Relaxed surfaces of Ag2PtO3 (C2/m)

Miller indices refer to the conventional cell with roughly a = 5.5 Å, b = 9.4 Å, c = 6.6 Å, beta = 105.9°. A slab's termination, or an adsorbate's site, needn't be the most stable one. Unless it was free, the lattice is the bulk crystal's, which may come from another functional.

A (20-1) slab (32 Ag, 48 O and 16 Pt atoms), relaxed in r2SCAN with the first 30 atoms held:
96
Lattice="9.6019 0 0 0 12.6986 0 0 0 25.3391" pbc="T T F"
Ag 0 6.045 11.302
Pt 3.203 6.045 11.302
Pt 6.399 6.045 11.302
Pt 1.598 12.394 11.302
Ag 4.801 12.394 11.302
Pt 8.004 12.394 11.302
O 0 0.693 12.112
O 4.801 7.042 12.112
O 3.015 0.649 12.431
O 6.587 0.649 12.431
O 1.786 6.999 12.431
O 7.816 6.999 12.431
Ag 0 2.718 12.67
Ag 2.987 2.718 12.67
Ag 6.614 2.718 12.67
Ag 1.814 9.068 12.67
Ag 4.801 9.068 12.67
Ag 7.788 9.068 12.67
O 3.015 4.787 12.908
O 6.587 4.787 12.908
O 1.786 11.136 12.908
O 7.816 11.136 12.908
O 0 4.744 13.228
O 4.801 11.093 13.228
Pt 1.598 5.741 14.037
Ag 4.801 5.741 14.037
Pt 8.004 5.741 14.037
Ag 0 12.09 14.037
Pt 3.203 12.09 14.037
Pt 6.399 12.09 14.037
O 2.75 8.232 7.171
O 6.852 8.232 7.171
O 4.801 0.098 7.342
Ag 2.342 10.286 7.281
Ag 7.26 10.286 7.281
O 1.992 12.341 7.314
O 7.61 12.341 7.314
O 0 8.01 7.487
Ag 4.801 8.212 7.475
Ag 0 12.176 8.036
Pt 3.236 0.521 8.436
Pt 6.366 0.521 8.436
Ag 4.801 10.754 8.386
Pt 1.544 7.637 8.576
Pt 8.058 7.637 8.576
O 4.801 1.185 9.497
O 3.16 7.292 9.721
O 6.442 7.292 9.721
O 1.792 0.978 9.755
O 7.81 0.978 9.755
O 0 7.384 9.842
Ag 1.778 3.022 10.159
Ag 7.824 3.022 10.159
Ag 4.801 3.126 10.181
Ag 3.119 9.328 10.196
Ag 6.483 9.328 10.196
O 1.782 5.038 10.42
O 7.82 5.038 10.42
O 4.801 5.147 10.43
Ag 0 9.465 10.368
O 0 11.541 10.355
O 3.069 11.334 10.523
O 6.533 11.334 10.523
O 1.732 0.452 14.816
O 7.87 0.452 14.816
O 0 6.639 14.909
O 3.019 6.747 14.919
O 6.583 6.747 14.919
O 4.801 0.245 14.984
Ag 4.801 2.321 14.971
Ag 1.682 2.458 15.143
Ag 7.92 2.458 15.143
Ag 0 8.66 15.158
Ag 3.023 8.764 15.18
Ag 6.579 8.764 15.18
O 4.801 4.402 15.497
O 1.641 4.493 15.618
O 7.961 4.493 15.618
O 3.009 10.808 15.585
O 6.593 10.808 15.585
O 0 10.601 15.842
Pt 3.257 4.149 16.763
Pt 6.345 4.149 16.763
Pt 1.565 11.264 16.903
Pt 8.036 11.264 16.903
Ag 0 1.032 16.954
Ag 4.801 12.308 17.303
Ag 0 3.573 17.864
O 4.801 3.775 17.852
O 0 11.687 17.997
O 2.809 12.144 18.025
O 6.793 12.144 18.025
Ag 2.459 1.5 18.058
Ag 7.143 1.5 18.058
O 2.051 3.553 18.168
O 7.551 3.553 18.168

A (20-1) slab (32 Ag, 48 O and 16 Pt atoms), relaxed in r2SCAN with the first 30 atoms held:
96
Lattice="9.6019 0 0 0 12.6986 0 0 0 25.3391" pbc="T T F"
Ag 0 6.045 11.302
Pt 3.203 6.045 11.302
Pt 6.399 6.045 11.302
Pt 1.598 12.394 11.302
Ag 4.801 12.394 11.302
Pt 8.004 12.394 11.302
O 0 0.693 12.112
O 4.801 7.042 12.112
O 3.015 0.649 12.431
O 6.587 0.649 12.431
O 1.786 6.999 12.431
O 7.816 6.999 12.431
Ag 0 2.718 12.67
Ag 2.987 2.718 12.67
Ag 6.614 2.718 12.67
Ag 1.814 9.068 12.67
Ag 4.801 9.068 12.67
Ag 7.788 9.068 12.67
O 3.015 4.787 12.908
O 6.587 4.787 12.908
O 1.786 11.136 12.908
O 7.816 11.136 12.908
O 0 4.744 13.228
O 4.801 11.093 13.228
Pt 1.598 5.741 14.037
Ag 4.801 5.741 14.037
Pt 8.004 5.741 14.037
Ag 0 12.09 14.037
Pt 3.203 12.09 14.037
Pt 6.399 12.09 14.037
O 2.752 8.211 7.165
O 6.85 8.211 7.165
O 4.801 0.139 7.324
Ag 2.351 10.26 7.297
Ag 7.251 10.26 7.297
O 1.997 12.306 7.359
O 7.605 12.306 7.359
O 0 8.011 7.477
Ag 4.801 8.215 7.476
Ag 0 12.26 7.997
Pt 3.248 0.528 8.448
Pt 6.354 0.528 8.448
Ag 4.801 10.775 8.387
Pt 1.543 7.63 8.57
Pt 8.059 7.63 8.57
O 4.801 1.215 9.505
O 1.77 0.973 9.748
O 7.832 0.973 9.748
O 3.157 7.296 9.726
O 6.445 7.296 9.726
O 0 7.387 9.833
Ag 1.777 3.017 10.159
Ag 7.825 3.017 10.159
Ag 4.801 3.142 10.195
Ag 3.133 9.331 10.203
Ag 6.469 9.331 10.203
O 0 11.547 10.349
O 1.776 5.037 10.425
O 7.826 5.037 10.425
O 4.801 5.158 10.423
Ag 0 9.471 10.352
O 3.068 11.342 10.516
O 6.534 11.342 10.516
O 1.733 0.443 14.823
O 7.869 0.443 14.823
O 0 6.628 14.916
O 3.025 6.748 14.914
O 6.577 6.748 14.914
O 4.801 0.239 14.99
Ag 4.801 2.314 14.988
Ag 1.668 2.454 15.136
Ag 7.934 2.454 15.136
Ag 0 8.644 15.144
Ag 3.024 8.769 15.18
Ag 6.578 8.769 15.18
O 4.801 4.398 15.507
O 1.644 4.49 15.613
O 7.958 4.49 15.613
O 3.031 10.813 15.591
O 6.571 10.813 15.591
O 0 10.57 15.834
Pt 3.258 4.155 16.769
Pt 6.344 4.155 16.769
Pt 1.553 11.257 16.891
Pt 8.049 11.257 16.891
Ag 0 1.011 16.952
Ag 4.801 12.224 17.342
Ag 0 3.571 17.863
O 4.801 3.775 17.862
Ag 2.45 1.525 18.042
Ag 7.152 1.525 18.042
O 0 11.647 18.015
O 2.804 12.178 17.98
O 6.798 12.178 17.98
O 2.049 3.575 18.174
O 7.553 3.575 18.174

A (130) slab (16 Ag, 24 O and 8 Pt atoms), relaxed in r2SCAN with the first 15 atoms held:
48
Lattice="6.6348 0 0 -2.5499 9.2028 0 0 0 25.6694" pbc="T T F"
Pt 4.935 1.127 11.467
Ag 4.085 4.194 11.469
Pt 3.235 7.26 11.471
O 3.719 9.048 12.345
Ag 1.617 0.402 12.653
O 5.419 2.72 12.661
O 4.477 6.148 12.664
Ag -0.082 6.426 12.835
O 3.6 0.93 13.008
Ag 0.768 3.248 13.017
O 1.993 6.705 13.005
O 2.75 3.804 13.325
Pt 4.085 2.523 14.202
Pt 3.235 5.593 14.198
Ag 2.385 8.659 14.2
O -0.048 2.912 7.698
Ag 1.857 3.558 7.991
O -0.746 6.172 8.032
O 3.903 4.092 8.18
Ag 3.322 8.921 8.467
Pt 5.152 2.777 8.895
Pt 4.318 5.831 9.004
Ag 0.919 5.871 9.157
O -0.394 1.479 9.993
O -2.098 7.587 9.981
Ag 1.671 1.879 10.231
O 3.759 2.26 10.307
O 2.709 5.714 10.266
Ag -0.096 8.139 10.353
O 1.965 8.575 10.509
O 4.542 4.285 15.113
O 3.7 7.192 15.28
O 5.307 1.427 15.379
Ag -0.048 4.803 15.395
Ag -0.925 7.644 15.408
Ag 0.78 1.781 15.502
O 1.059 7.915 15.663
O 2.86 2.186 15.754
O 1.994 5.248 15.757
Pt 2.301 6.942 16.829
Pt 4.008 0.976 16.899
Ag 3.613 3.829 17.391
O 2.73 8.789 17.55
Ag -1.809 9.198 17.72
O 3.64 5.961 17.894
Ag -0.996 6.333 17.853
O 2.599 0.781 18.097
O 0.976 6.49 18.125
